Relaxed surfaces of Co3Ga2Sb2 (Immm)

Miller indices refer to the conventional cell with roughly a = 4.3 Å, b = 4.1 Å, c = 11.9 Å. A slab's termination, or an adsorbate's site, needn't be the most stable one. Unless it was free, the lattice is the bulk crystal's, which may come from another functional.

A (101) slab (9 Co, 6 Ga and 6 Sb atoms, net moment 6.5 μB), relaxed in r2SCAN with the first 7 atoms held:
21
Lattice="4.0839 0 0 2.0419 6.3459 0 0 0 25.6491" pbc="T T F"
Sb 2.042 5.704 11.278
Co 4.084 4.25 11.817
Ga 2.042 2.811 12.351
Co 4.084 1.535 12.825
Ga 2.042 0.259 13.298
Co 2.042 5.166 13.832
Sb 4.084 3.712 14.371
Sb 2.042 4.228 7.091
Co 4.084 2.735 7.79
Ga 2.042 1.236 8.006
Co 4.084 0.055 8.768
Ga 4.084 5.059 9.026
Co 2.042 3.752 9.707
Sb 4.084 2.206 10.237
Sb 4.084 0.864 15.412
Co 4.084 5.664 15.942
Ga 2.042 4.357 16.623
Co 4.084 3.015 16.881
Ga 2.042 1.834 17.643
Co 4.084 0.335 17.859
Sb 4.084 5.188 18.558

A (100) slab (15 Co, 10 Ga and 10 Sb atoms, net moment 10.1 μB), relaxed in r2SCAN with the first 7 atoms held:
35
Lattice="4.0839 0 0 0 11.8996 0 0 0 23.1076" pbc="T T F"
Sb 0 1.504 11.554
Co 2.042 3.054 11.554
Ga 0 4.588 11.554
Co 2.042 5.95 11.554
Ga 0 7.311 11.554
Co 2.042 8.846 11.554
Sb 0 10.396 11.554
Ga 0 4.593 6.776
Ga 0 7.307 6.776
Sb 0 1.738 6.941
Sb 0 10.161 6.941
Co 2.042 5.95 7.173
Co 2.042 3.331 7.306
Co 2.042 8.568 7.306
Ga 2.042 1.366 9.074
Ga 2.042 10.534 9.074
Co 0 0 9.287
Co 0 2.771 9.396
Sb 2.042 4.433 9.44
Sb 2.042 7.467 9.44
Co 0 9.129 9.396
Co 0 2.771 13.711
Sb 2.042 4.433 13.668
Sb 2.042 7.467 13.668
Co 0 9.129 13.711
Co 0 0 13.821
Ga 2.042 1.366 14.033
Ga 2.042 10.534 14.033
Co 2.042 3.331 15.802
Co 2.042 8.568 15.802
Co 2.042 5.95 15.934
Sb 0 1.738 16.167
Sb 0 10.161 16.167
Ga 0 4.593 16.332
Ga 0 7.307 16.332
